Relaxed structures from a DFT study of an O vacancy holding one H in amorphous In-Ga-Zn oxide (In:Ga:Zn = 2:3:1)

They can include metastable forms and reference structures, such as a clean host or a free molecule. Learned potentials proposed many of the starting structures, and made any amorphous part.

A periodic cell (Ga36HIn24O101Zn12, charge -1), relaxed in HSE06:
174
Lattice="12.9229 0 0 0 12.9229 0 0 0 12.9229" pbc="T T T"
Zn 12.575 3.485 0.116
O 3.59 2.416 0.258
Ga 2.846 4.131 0.341
Zn 6.292 4.509 0.49
O 1.125 4.649 0.579
O 8.627 2.735 0.693
O 1.705 7.845 0.656
Zn 1.254 11.388 0.722
Ga 9.524 4.325 0.81
O 8.065 5.551 0.81
Zn 10.487 11.602 0.857
O 6.357 1.112 1.048
Ga 12.236 8.822 0.98
O 10.543 9.644 1.02
O 5.684 11.005 1.099
O 1.109 0.344 1.243
O 4.522 8.366 1.229
Ga 2.919 9.138 1.203
O 11.645 2.205 1.3
Ga 7.113 12.254 1.269
O 3.785 12.737 1.254
Ga 2.706 1.23 1.472
Zn 4.802 6.575 1.607
O 8.887 12.824 1.576
O 3.594 5.129 1.73
In 6.386 9.137 1.751
Ga 7.317 2.388 1.917
O 12.198 7.224 1.884
O 0.156 10.219 1.878
In 1.123 6.219 1.951
Ga 12.527 0.829 2.11
O 6.068 3.717 2.167
O 8.132 10.101 2.406
O 9.884 4.487 2.629
Ga 9.652 9.131 2.579
O 2.903 10.319 2.626
O 11.371 12.367 2.583
O 2.586 2.575 2.712
O 6.375 7.215 2.742
Zn 7.952 6.105 2.842
In 4.525 11.621 2.936
Zn 11.37 3.141 2.967
O 12.802 4.568 2.961
O 9.466 7.34 2.974
O 6.57 12.365 3.16
In 4.22 3.763 3.293
In 11.139 6.112 3.287
In 9.588 0.315 3.491
O 0.217 1.788 3.596
O 7.958 1.958 3.58
Ga 12.358 10.719 3.563
O 1.905 7.163 3.672
Ga 1.128 3.434 3.764
O 5.632 9.851 3.776
O 10.757 9.83 3.939
Zn 7.412 10.82 4.134
Zn 2.485 9.39 4.194
O 4.31 0.342 4.316
O 10.564 1.949 4.417
O 2.532 4.4 4.513
O 4.79 5.853 4.47
In 6.334 0.965 4.572
In 5.585 7.95 4.6
O 7.623 5.192 4.703
O 0.608 9.655 4.725
O 5.502 3.037 4.811
In 8.931 3.37 4.783
Ga 3.003 6.241 4.845
O 12.718 12.101 4.789
O 12.214 6.284 5.003
O 8.439 12.568 5.084
O 10.196 4.868 5.323
O 3.633 8.225 5.373
O 8.183 9.541 5.352
In 12.501 1.224 5.487
Ga 5.975 4.711 5.458
O 0.17 3.419 5.637
In 0.522 7.731 5.616
In 9.008 6.62 5.84
O 2.818 10.772 5.822
In 10.205 9.252 5.919
Ga 1.137 11.476 5.897
In 3.602 1.015 6.086
Ga 11.846 4.804 6.167
O 1.538 0.466 6.292
O 2.101 6.197 6.451
O 5.991 0.719 6.616
O 6.29 7.865 6.578
O 8.095 3.035 6.715
O 11.878 8.469 6.844
Ga 8.556 12.09 6.847
O 3.394 2.892 6.868
In 1.704 4.104 6.924
Ga 3.321 9.309 6.898
Ga 7.359 9.315 6.982
O 6.928 11.124 7.122
O 5.469 5.166 7.15
O 9.968 10.981 7.237
O 11.803 0.958 7.437
O 1.594 8.572 7.433
O 10.945 3.638 7.529
O 12.838 5.55 7.543
O 0.186 11.077 7.476
Ga 7.112 1.72 7.713
O 8.686 5.776 7.799
Ga 5.359 11.904 7.802
Ga 9.187 4.013 7.886
O 3.716 0.059 8.002
O 8.601 0.627 8.042
O 4.512 10.216 8.025
Ga 5.581 6.776 8.068
Ga 12.912 9.341 8.088
O 8.703 8.878 8.186
Zn 1.809 0.837 8.259
Ga 2.23 6.775 8.289
O 3.901 7.657 8.288
O 0.949 2.604 8.442
Ga 12.095 12.313 8.367
In 4.42 3.738 8.5
Ga 12.033 2.573 8.56
O 2.563 4.902 8.765
O 6.271 2.808 8.883
H 6.54 7.546 9.113
Ga 9.696 10.384 9.113
O 5.977 12.887 9.241
Ga 12.427 5.895 9.279
In 8.908 7.151 9.354
O 11.645 9.63 9.394
O 10.681 12.078 9.513
O 0.633 12.784 9.523
Ga 9.649 0.685 9.636
O 9.007 3.659 9.683
O 5.324 5.337 9.746
O 0.94 7.029 9.686
O 3.471 2.265 9.81
Ga 4.271 0.602 9.876
O 10.951 6.823 9.896
In 4.085 9.292 9.885
O 8.123 11.168 9.86
O 11.119 1.813 10.027
O 12.428 4.216 10.002
O 1.941 9.719 10.016
In 1.706 3.473 10.307
In 7.077 4.136 10.294
Ga 1.587 11.443 10.558
O 9.429 8.943 10.703
O 3.247 12.191 10.695
Ga 7.123 12.639 10.729
Zn 10.628 3.781 10.751
Ga 11.22 8.469 10.759
O 8.403 1.051 10.905
O 7.958 6.057 10.86
O 3.547 7.611 11.049
O 5.488 10.19 11.076
Ga 4.339 5.977 11.17
O 5.354 0.43 11.543
In 12.493 0.612 11.45
O 3.062 4.712 11.542
In 1.556 8.158 11.46
In 7.599 9.923 11.463
O 0.671 2.342 11.749
O 0.412 11.692 11.906
O 6.151 3.319 11.951
O 12.463 8.494 12.067
Ga 7.404 6.749 12.435
In 4.397 11.532 12.418
O 7.577 11.8 12.382
O 10.819 0.035 12.467
O 10.848 4.386 12.53
Ga 5.288 1.858 12.646
O 5.595 6.139 12.601
O 2.68 10.305 12.724
Zn 9.251 1.071 12.766
O 7.447 8.468 12.903

A periodic cell (Ga36HIn24O101Zn12, charge +1), relaxed in r2SCAN:
174
Lattice="12.9229 0 0 0 12.9229 0 0 0 12.9229" pbc="T T T"
Zn 12.526 3.53 0.046
O 3.575 2.371 0.218
Ga 2.829 4.091 0.228
O 7.609 8.404 0.226
O 1.109 4.675 0.393
Zn 6.297 4.494 0.459
O 1.667 7.845 0.555
Zn 1.181 11.351 0.581
O 8.618 2.744 0.696
Ga 9.437 4.394 0.754
O 7.992 5.593 0.792
Ga 12.186 8.789 0.936
Zn 10.399 11.55 0.869
O 6.323 1.113 1.083
O 4.532 8.413 1.07
Ga 2.887 9.117 1.132
O 10.464 9.585 1.08
O 5.719 11.004 1.115
O 1.091 0.28 1.211
O 11.618 2.172 1.172
O 3.764 12.67 1.179
Ga 7.108 12.298 1.295
Ga 2.681 1.176 1.407
Zn 4.666 6.597 1.473
O 3.518 5.097 1.647
O 8.902 12.813 1.636
In 1.078 6.195 1.81
O 12.107 7.183 1.831
In 6.389 9.12 1.781
O 0.152 10.181 1.826
Ga 7.315 2.39 1.932
Ga 12.482 0.788 1.998
O 6.059 3.727 2.167
O 2.5 2.536 2.645
O 9.86 4.455 2.609
O 8.12 10.001 2.638
O 2.901 10.223 2.618
O 11.4 12.305 2.577
Zn 7.802 6.114 2.683
O 6.211 7.19 2.703
Ga 9.629 9.03 2.669
Zn 11.336 3.099 2.824
O 12.777 4.519 2.844
In 4.504 11.566 2.896
In 4.138 3.747 3.188
O 6.586 12.411 3.215
In 11.126 6.089 3.29
O 2.095 7.149 3.401
O 9.312 7.287 3.375
Ga 12.28 10.733 3.475
In 9.556 0.243 3.564
O 0.112 1.713 3.551
O 7.932 1.941 3.621
Ga 1.048 3.36 3.702
O 10.841 9.639 3.934
O 5.676 9.89 3.886
Zn 2.245 9.106 3.994
Zn 7.368 10.875 4.201
O 4.215 0.263 4.271
O 10.499 1.978 4.381
O 4.651 5.808 4.437
In 6.133 1.087 4.508
O 2.455 4.31 4.527
O 7.558 5.214 4.545
In 5.332 7.919 4.486
In 8.975 3.515 4.62
O 5.367 3.035 4.769
Ga 2.842 6.179 4.762
O 12.441 6.354 4.84
O 0.593 9.758 4.771
O 8.88 11.862 5.063
O 12.065 11.856 5.1
O 10.167 5.172 5.249
Ga 5.931 4.704 5.303
O 3.498 8.357 5.372
In 12.306 1.271 5.465
O 0.096 3.488 5.572
In 8.709 6.752 5.599
Ga 0.849 11.368 5.914
In 3.24 0.364 6.038
In 0.345 7.739 6.044
In 10.633 10.1 5.974
O 2.708 11.056 6.04
O 1.188 0.352 6.139
Ga 11.875 4.969 6.08
O 6.512 7.526 6.165
O 8.919 8.734 6.199
O 6.823 0.53 6.398
O 2.108 6.151 6.443
O 8.176 3.23 6.586
In 1.827 3.996 6.736
O 3.23 2.426 6.944
Ga 3.241 9.475 6.874
Ga 8.352 12.21 6.856
O 6.949 10.828 6.979
O 5.548 4.935 7.058
O 11.876 8.825 7.105
Ga 7.314 9.008 7.074
O 10.986 3.887 7.432
O 12.652 6.023 7.399
O 11.717 1.23 7.465
O 1.679 8.602 7.51
O 9.754 11.143 7.518
Ga 7.355 1.857 7.576
O 8.674 5.998 7.64
O 0.074 11.178 7.617
Ga 9.225 4.243 7.739
Ga 5.75 6.551 7.913
Ga 5.485 11.593 7.92
O 4.113 12.857 7.871
O 8.77 0.759 8.061
O 4.575 9.989 8.078
O 4.154 7.431 8.222
Ga 2.411 6.757 8.277
O 0.91 2.854 8.385
In 4.457 3.575 8.404
Ga 12.381 12.715 8.356
Zn 2.173 1.348 8.459
Ga 12.01 2.838 8.549
Ga 0.099 9.53 8.484
O 2.688 4.839 8.647
O 6.918 8.007 8.64
O 6.309 2.652 8.817
Ga 12.423 6.107 9.186
Ga 10.05 10.914 9.332
O 6.203 12.646 9.251
O 0.929 0.166 9.428
O 9.048 3.7 9.491
In 8.753 7.014 9.475
Ga 9.739 1.014 9.624
O 5.482 5.348 9.628
O 11.44 9.741 9.62
O 11.004 12.501 9.626
O 3.55 2.096 9.723
O 1.072 6.999 9.656
Ga 4.495 0.471 9.804
In 4.971 8.791 9.833
O 12.41 4.425 9.911
O 10.886 6.835 9.858
O 1.361 9.839 9.871
O 8.399 11.132 10.042
O 11.164 2.117 10.089
In 1.588 3.73 10.271
In 7.119 3.959 10.29
Ga 1.642 11.586 10.41
O 3.384 12.074 10.561
Zn 10.579 4.058 10.707
Ga 11.031 8.419 10.846
O 9.194 8.577 10.815
Ga 7.297 12.595 10.794
O 8.475 1.122 10.944
O 3.573 7.611 10.896
O 8.055 5.761 10.989
Ga 4.385 5.957 11.048
H 6.39 7.773 10.965
O 5.693 10.267 11.077
In 12.457 0.719 11.422
O 3.13 4.664 11.424
In 1.593 8.322 11.365
O 5.458 0.376 11.515
In 7.707 9.85 11.634
O 0.678 2.45 11.683
O 0.483 11.852 11.777
O 6.105 3.274 11.934
O 12.394 8.472 12.039
Ga 7.221 6.855 12.248
In 4.414 11.444 12.346
O 10.859 0 12.536
O 10.815 4.468 12.529
O 7.715 11.797 12.473
Ga 5.275 1.799 12.623
O 5.499 6.061 12.579
O 2.618 10.237 12.593
Zn 9.351 1.114 12.825

A periodic cell (Ga36HIn24O101Zn12, charge +1), relaxed in HSE06:
174
Lattice="12.9229 0 0 0 12.9229 0 0 0 12.9229" pbc="T T T"
Zn 12.54 3.524 0.037
O 3.561 2.382 0.197
Ga 2.829 4.107 0.245
O 7.574 8.422 0.174
Zn 6.332 4.494 0.425
O 1.112 4.675 0.446
O 1.665 7.861 0.551
O 8.63 2.754 0.702
Zn 1.216 11.364 0.665
Ga 9.451 4.4 0.76
O 8.011 5.608 0.781
Zn 10.41 11.598 0.886
O 6.342 1.13 1.005
Ga 12.162 8.813 0.966
O 4.53 8.414 1.134
Ga 2.898 9.123 1.127
O 5.709 11.001 1.085
O 11.692 2.184 1.23
O 10.476 9.625 1.194
Ga 7.074 12.313 1.241
O 3.783 12.693 1.161
O 1.13 0.264 1.34
Ga 2.701 1.196 1.418
Zn 4.721 6.593 1.476
O 3.541 5.117 1.641
O 8.861 12.81 1.609
In 1.068 6.225 1.81
In 6.406 9.138 1.76
Ga 7.305 2.388 1.907
O 12.11 7.21 1.864
O 0.143 10.184 1.889
Ga 12.525 0.813 2.093
O 6.043 3.711 2.12
O 2.525 2.583 2.624
O 9.877 4.504 2.604
O 2.873 10.245 2.605
O 11.365 12.353 2.579
Zn 7.862 6.151 2.685
O 6.264 7.215 2.694
O 8.112 9.966 2.685
Zn 11.357 3.145 2.844
Ga 9.662 9.086 2.79
O 12.785 4.585 2.903
In 4.486 11.579 2.87
In 4.155 3.767 3.173
O 6.524 12.455 3.154
In 11.139 6.109 3.319
O 2.043 7.157 3.43
In 9.553 0.306 3.515
O 9.355 7.327 3.451
Ga 12.31 10.794 3.515
O 0.19 1.769 3.606
O 7.927 1.952 3.596
Ga 1.081 3.42 3.705
O 5.653 9.93 3.849
Zn 2.218 9.133 3.989
O 10.822 9.796 4.084
Zn 7.335 10.95 4.153
O 4.205 0.291 4.251
O 10.53 1.998 4.358
O 4.682 5.838 4.402
In 6.138 1.094 4.494
O 2.477 4.35 4.52
O 7.564 5.184 4.533
In 5.363 7.96 4.451
In 8.979 3.483 4.632
O 5.389 3.05 4.731
Ga 2.888 6.198 4.736
O 0.574 9.662 4.895
O 12.537 12.081 4.873
O 12.296 6.432 4.958
O 8.797 11.997 4.997
Ga 5.926 4.719 5.29
O 10.139 5.119 5.283
O 3.531 8.387 5.335
In 12.427 1.307 5.497
O 0.107 3.522 5.589
In 8.674 6.673 5.639
In 3.286 0.463 6.018
O 2.752 11.076 6.008
Ga 0.937 11.367 5.958
Ga 11.85 4.963 6.116
O 6.559 7.55 6.084
In 0.476 7.703 6.054
In 10.684 9.774 6.154
O 6.743 0.497 6.394
O 2.172 6.218 6.426
O 8.974 8.586 6.376
O 1.281 0.426 6.485
O 8.174 3.162 6.586
In 1.784 4.079 6.773
Ga 3.284 9.488 6.841
Ga 8.386 12.187 6.8
O 3.236 2.53 6.854
O 5.548 4.945 7.044
O 6.995 10.8 6.959
Ga 7.299 8.971 7.078
O 11.959 8.596 7.245
O 11.709 1.214 7.441
O 12.829 5.838 7.436
O 9.805 11.105 7.44
O 10.971 3.888 7.476
O 1.748 8.638 7.543
O 12.855 11.106 7.531
Ga 7.307 1.807 7.567
O 8.63 5.918 7.668
Ga 9.197 4.174 7.753
O 4.124 12.851 7.824
Ga 5.516 11.608 7.86
O 8.733 0.711 8.035
Ga 5.74 6.495 7.994
O 4.627 9.987 8.033
O 4.172 7.428 8.247
Zn 2.026 1.258 8.334
In 4.417 3.537 8.336
Ga 2.426 6.773 8.306
Ga 12.321 12.667 8.329
O 0.9 2.853 8.387
Ga 0.123 9.499 8.515
Ga 12.008 2.825 8.558
O 2.69 4.852 8.647
O 6.912 7.946 8.615
O 6.271 2.659 8.781
Ga 12.45 6.061 9.192
O 6.165 12.645 9.23
Ga 10.011 10.893 9.291
O 0.815 0.099 9.464
O 9.017 3.65 9.508
In 8.768 6.988 9.455
Ga 9.706 0.998 9.599
O 3.44 2.053 9.621
O 5.458 5.332 9.63
O 1.053 7.038 9.65
O 11.41 9.741 9.608
O 10.936 12.477 9.582
Ga 4.424 0.448 9.754
O 10.906 6.828 9.82
In 4.945 8.793 9.822
O 12.422 4.395 9.946
O 1.308 9.848 9.924
O 8.355 11.095 9.981
O 11.144 2.082 10.065
In 1.636 3.63 10.26
In 7.088 3.955 10.258
Ga 1.593 11.586 10.479
O 3.341 12.054 10.538
Zn 10.582 4.019 10.702
Ga 11.024 8.406 10.825
O 9.182 8.548 10.793
Ga 7.254 12.577 10.751
O 8.434 1.092 10.904
O 3.546 7.607 10.891
H 6.347 7.785 10.927
O 8.021 5.762 10.955
O 5.658 10.271 11.05
Ga 4.364 5.953 11.051
In 12.431 0.71 11.42
O 3.112 4.655 11.427
In 1.565 8.305 11.378
O 5.395 0.39 11.469
In 7.671 9.837 11.575
O 0.668 2.421 11.679
O 6.104 3.276 11.905
O 0.489 11.887 11.874
O 12.351 8.486 12.064
Ga 7.224 6.852 12.23
In 4.402 11.462 12.32
O 7.671 11.783 12.417
O 10.817 0.022 12.498
O 10.814 4.442 12.523
Ga 5.253 1.809 12.583
O 5.505 6.065 12.562
O 2.628 10.255 12.608
Zn 9.281 1.099 12.78

A periodic cell (Ga36HIn24O101Zn12, charge +1), relaxed in r2SCAN:
174
Lattice="12.9229 0 0 0 12.9229 0 0 0 12.9229" pbc="T T T"
Zn 12.518 3.513 0.079
O 7.454 8.4 0.136
O 3.577 2.317 0.194
Ga 2.803 4.017 0.291
Zn 6.124 4.493 0.519
O 1.104 4.619 0.512
O 1.68 7.806 0.577
Zn 1.231 11.37 0.572
O 8.629 2.702 0.683
Ga 9.467 4.323 0.789
O 8.014 5.527 0.826
Zn 10.424 11.54 0.862
Ga 12.194 8.803 0.967
O 6.31 1.105 1.101
O 4.51 8.424 1.118
O 10.466 9.58 1.059
O 5.722 10.992 1.126
O 1.096 0.307 1.177
O 11.587 2.175 1.203
Ga 2.859 9.107 1.161
O 3.748 12.618 1.176
Ga 7.109 12.288 1.306
Ga 2.71 1.152 1.422
Zn 4.644 6.623 1.515
O 3.654 5.027 1.613
O 8.912 12.801 1.613
In 1.047 6.198 1.848
O 12.091 7.185 1.834
In 6.376 9.107 1.802
O 0.185 10.2 1.801
Ga 7.329 2.382 1.923
Ga 12.498 0.802 1.99
O 6.117 3.737 2.23
O 2.536 2.558 2.618
O 9.836 4.426 2.632
O 8.123 10 2.602
O 2.882 10.233 2.634
O 11.42 12.318 2.56
Zn 7.776 6.056 2.742
O 6.217 7.175 2.721
Ga 9.637 9.029 2.668
Zn 11.338 3.089 2.877
O 12.749 4.506 2.873
In 4.512 11.547 2.904
O 6.602 12.409 3.226
In 4.175 3.766 3.253
In 11.099 6.08 3.289
O 9.307 7.27 3.312
O 2.131 7.123 3.385
Ga 12.32 10.75 3.437
In 9.571 0.277 3.53
O 0.153 1.704 3.549
O 7.954 1.947 3.617
Ga 1.07 3.366 3.687
O 10.896 9.65 3.862
O 5.683 9.877 3.882
Zn 2.269 9.084 4.001
Zn 7.396 10.87 4.195
O 4.224 0.267 4.259
O 10.512 1.985 4.404
In 6.139 1.109 4.497
O 2.473 4.315 4.52
O 4.671 5.817 4.51
O 7.545 5.232 4.613
In 5.406 7.913 4.564
In 8.965 3.526 4.655
O 0.601 9.755 4.741
O 5.395 3.058 4.836
Ga 2.856 6.221 4.816
O 12.457 6.336 4.805
O 8.94 11.9 5.033
O 12.091 11.859 5.08
O 10.175 5.185 5.232
Ga 5.932 4.73 5.43
O 3.493 8.275 5.359
In 12.333 1.259 5.456
O 0.099 3.479 5.57
In 8.725 6.808 5.597
O 8.986 8.872 5.828
In 10.656 10.222 5.888
Ga 0.877 11.33 5.911
In 3.259 0.299 6.033
In 0.223 7.785 5.996
O 2.725 10.983 6.048
O 1.209 0.315 6.14
Ga 11.88 4.97 6.072
O 6.658 7.674 6.208
O 6.887 0.635 6.37
O 1.983 6.09 6.424
O 8.166 3.328 6.633
In 1.842 3.934 6.713
O 6.923 10.949 6.793
Ga 8.359 12.296 6.805
O 3.234 2.371 6.945
Ga 7.533 9.199 6.884
Ga 3.217 9.354 6.89
O 11.781 8.884 7.067
O 5.467 4.972 7.165
O 11.721 1.198 7.443
O 10.982 3.856 7.406
O 12.525 6.099 7.404
O 1.556 8.601 7.449
O 9.668 11.116 7.49
Ga 7.39 1.922 7.591
O 8.858 6.111 7.628
O 0.072 11.166 7.601
Ga 9.256 4.327 7.764
Ga 5.501 11.553 7.879
O 4.155 12.833 7.854
O 4.583 9.961 8.024
O 8.794 0.796 8.059
O 3.899 7.445 8.122
Ga 2.243 6.68 8.237
Ga 5.55 6.496 8.256
Ga 12.419 12.709 8.341
Zn 2.18 1.314 8.446
O 0.896 2.795 8.376
In 4.428 3.502 8.434
Ga 11.996 2.807 8.521
Ga 0.067 9.511 8.455
O 2.618 4.783 8.642
O 7.767 8.723 8.673
H 6.926 8.183 8.803
O 6.322 2.634 8.858
Ga 12.395 6.09 9.2
Ga 10.06 10.894 9.277
O 6.213 12.549 9.262
O 0.958 0.131 9.43
O 9.032 3.852 9.535
In 8.926 7.066 9.486
Ga 9.756 0.949 9.632
O 11.424 9.705 9.609
O 11.036 12.47 9.595
O 3.547 2.018 9.736
O 5.28 5.161 9.746
O 1.033 6.974 9.677
Ga 4.507 0.402 9.793
In 4.815 8.76 9.757
O 1.366 9.801 9.843
O 12.396 4.393 9.88
O 10.949 6.838 9.999
O 11.148 2.098 10.069
O 8.492 11.2 10.109
In 1.557 3.704 10.261
In 7.081 3.989 10.315
Ga 1.665 11.539 10.397
O 3.429 11.967 10.535
Zn 10.604 4.006 10.722
Ga 7.316 12.616 10.797
O 8.487 1.14 10.94
O 7.86 5.934 10.88
Ga 11.077 8.463 10.936
O 3.554 7.58 10.952
O 9.264 8.518 11.04
O 5.694 10.058 11.101
Ga 4.302 5.912 11.153
In 12.485 0.693 11.411
In 1.593 8.315 11.384
O 5.465 0.341 11.507
O 3.035 4.641 11.495
In 7.761 9.867 11.598
O 0.651 2.449 11.691
O 0.514 11.831 11.766
O 6.118 3.27 11.985
O 12.46 8.534 12.079
In 4.453 11.36 12.336
Ga 7.37 6.73 12.435
O 10.816 4.463 12.538
O 7.668 11.793 12.47
O 10.881 12.909 12.518
Ga 5.281 1.765 12.613
O 5.544 6.121 12.569
O 2.627 10.201 12.59
Zn 9.37 1.089 12.817

A periodic cell (Ga36HIn24O101Zn12, charge +1), relaxed in HSE06:
174
Lattice="12.9229 0 0 0 12.9229 0 0 0 12.9229" pbc="T T T"
Zn 12.521 3.534 0.089
O 7.432 8.389 0.129
O 3.587 2.322 0.192
Ga 2.809 4.019 0.295
Zn 6.142 4.471 0.501
O 1.117 4.626 0.541
O 1.682 7.815 0.563
Zn 1.24 11.385 0.585
O 8.64 2.697 0.71
Ga 9.468 4.319 0.8
O 8.012 5.522 0.822
Zn 10.441 11.564 0.873
Ga 12.188 8.812 0.964
O 6.328 1.105 1.072
O 4.508 8.416 1.118
Ga 2.867 9.11 1.149
O 10.467 9.593 1.065
O 5.718 10.99 1.12
O 1.111 0.318 1.206
O 11.62 2.196 1.225
O 3.759 12.625 1.187
Ga 7.101 12.289 1.296
Ga 2.726 1.159 1.425
Zn 4.661 6.617 1.514
O 3.675 5.016 1.608
O 8.906 12.794 1.623
In 1.044 6.219 1.844
O 12.098 7.196 1.837
In 6.364 9.107 1.793
O 0.17 10.212 1.801
Ga 7.327 2.369 1.93
Ga 12.515 0.82 2.009
O 6.105 3.712 2.213
O 2.552 2.562 2.621
O 9.853 4.442 2.635
O 8.109 9.976 2.596
O 2.891 10.223 2.628
O 11.427 12.345 2.572
Zn 7.786 6.079 2.744
O 6.217 7.185 2.728
Ga 9.634 9.033 2.665
Zn 11.355 3.108 2.894
O 12.765 4.528 2.898
In 4.508 11.55 2.9
In 4.181 3.769 3.248
O 6.581 12.429 3.209
In 11.104 6.094 3.29
O 9.322 7.273 3.302
O 2.126 7.112 3.387
Ga 12.311 10.755 3.439
In 9.569 0.29 3.528
O 0.162 1.727 3.565
O 7.948 1.952 3.626
Ga 1.085 3.38 3.69
O 10.879 9.671 3.858
O 5.671 9.879 3.864
Zn 2.269 9.084 4.002
Zn 7.384 10.887 4.159
O 4.238 0.231 4.302
O 10.513 1.983 4.398
In 6.13 1.109 4.506
O 2.489 4.307 4.526
O 4.669 5.828 4.514
O 7.546 5.229 4.619
In 5.401 7.925 4.559
In 8.969 3.527 4.655
O 0.595 9.752 4.736
O 5.4 3.066 4.822
Ga 2.853 6.218 4.818
O 12.422 6.366 4.822
O 8.92 11.917 5.015
O 12.08 11.846 5.085
O 10.17 5.18 5.238
In 12.342 1.252 5.448
Ga 5.924 4.74 5.427
O 3.493 8.269 5.359
O 0.104 3.494 5.588
In 8.721 6.792 5.611
O 9.013 8.843 5.836
In 10.652 10.218 5.881
Ga 0.87 11.314 5.911
In 0.207 7.795 6.009
O 1.212 0.291 6.089
In 3.249 0.263 6.056
Ga 11.881 4.981 6.076
O 2.711 10.954 6.078
O 6.674 7.689 6.169
O 6.9 0.644 6.361
O 1.969 6.072 6.419
O 8.197 3.319 6.63
In 1.847 3.922 6.715
O 6.923 10.936 6.796
Ga 8.349 12.294 6.789
Ga 7.553 9.194 6.867
Ga 3.212 9.323 6.911
O 3.222 2.359 6.962
O 11.787 8.913 7.061
O 5.465 4.975 7.166
O 11.75 1.204 7.43
O 10.988 3.873 7.42
O 12.513 6.118 7.406
O 1.536 8.59 7.461
O 9.652 11.11 7.469
Ga 7.406 1.924 7.581
O 8.854 6.105 7.639
O 0.078 11.178 7.607
Ga 9.26 4.326 7.769
O 4.18 12.81 7.844
Ga 5.503 11.517 7.889
O 4.574 9.938 8.048
O 8.794 0.787 8.055
O 3.867 7.438 8.102
Ga 2.223 6.666 8.227
Ga 5.507 6.491 8.269
Ga 12.423 12.716 8.345
O 0.894 2.812 8.4
In 4.427 3.49 8.43
Zn 2.186 1.344 8.497
Ga 11.997 2.805 8.511
Ga 0.056 9.528 8.457
O 2.618 4.772 8.637
O 7.796 8.704 8.647
O 6.336 2.658 8.829
H 6.95 8.2 8.796
Ga 12.38 6.104 9.197
Ga 10.048 10.893 9.254
O 6.216 12.519 9.268
O 0.958 0.131 9.432
O 9.019 3.86 9.538
In 8.923 7.061 9.493
Ga 9.757 0.938 9.624
O 11.403 9.702 9.601
O 11.027 12.462 9.57
O 3.598 1.997 9.731
O 5.258 5.151 9.745
O 1.035 6.946 9.688
Ga 4.519 0.373 9.786
In 4.855 8.726 9.761
O 12.381 4.412 9.88
O 1.33 9.806 9.866
O 11.147 2.092 10.049
O 10.94 6.857 9.99
O 8.497 11.177 10.117
In 1.518 3.765 10.264
In 7.066 4.001 10.296
Ga 1.664 11.541 10.407
O 3.429 11.958 10.535
Zn 10.599 3.994 10.719
Ga 7.321 12.592 10.795
O 8.495 1.108 10.934
O 7.836 5.942 10.866
O 3.55 7.582 10.941
Ga 11.064 8.473 10.936
O 9.253 8.506 11.051
O 5.698 10.044 11.104
Ga 4.289 5.912 11.153
In 12.496 0.716 11.424
In 1.587 8.306 11.374
O 5.466 0.323 11.506
O 3.013 4.65 11.498
In 7.758 9.857 11.607
O 0.636 2.478 11.673
O 0.535 11.873 11.778
O 6.139 3.253 11.964
O 12.45 8.535 12.077
In 4.46 11.353 12.329
Ga 7.36 6.721 12.431
O 10.897 0.016 12.523
O 10.802 4.453 12.537
O 7.671 11.777 12.47
Ga 5.285 1.759 12.594
O 5.54 6.103 12.562
O 2.635 10.218 12.598
Zn 9.351 1.079 12.81
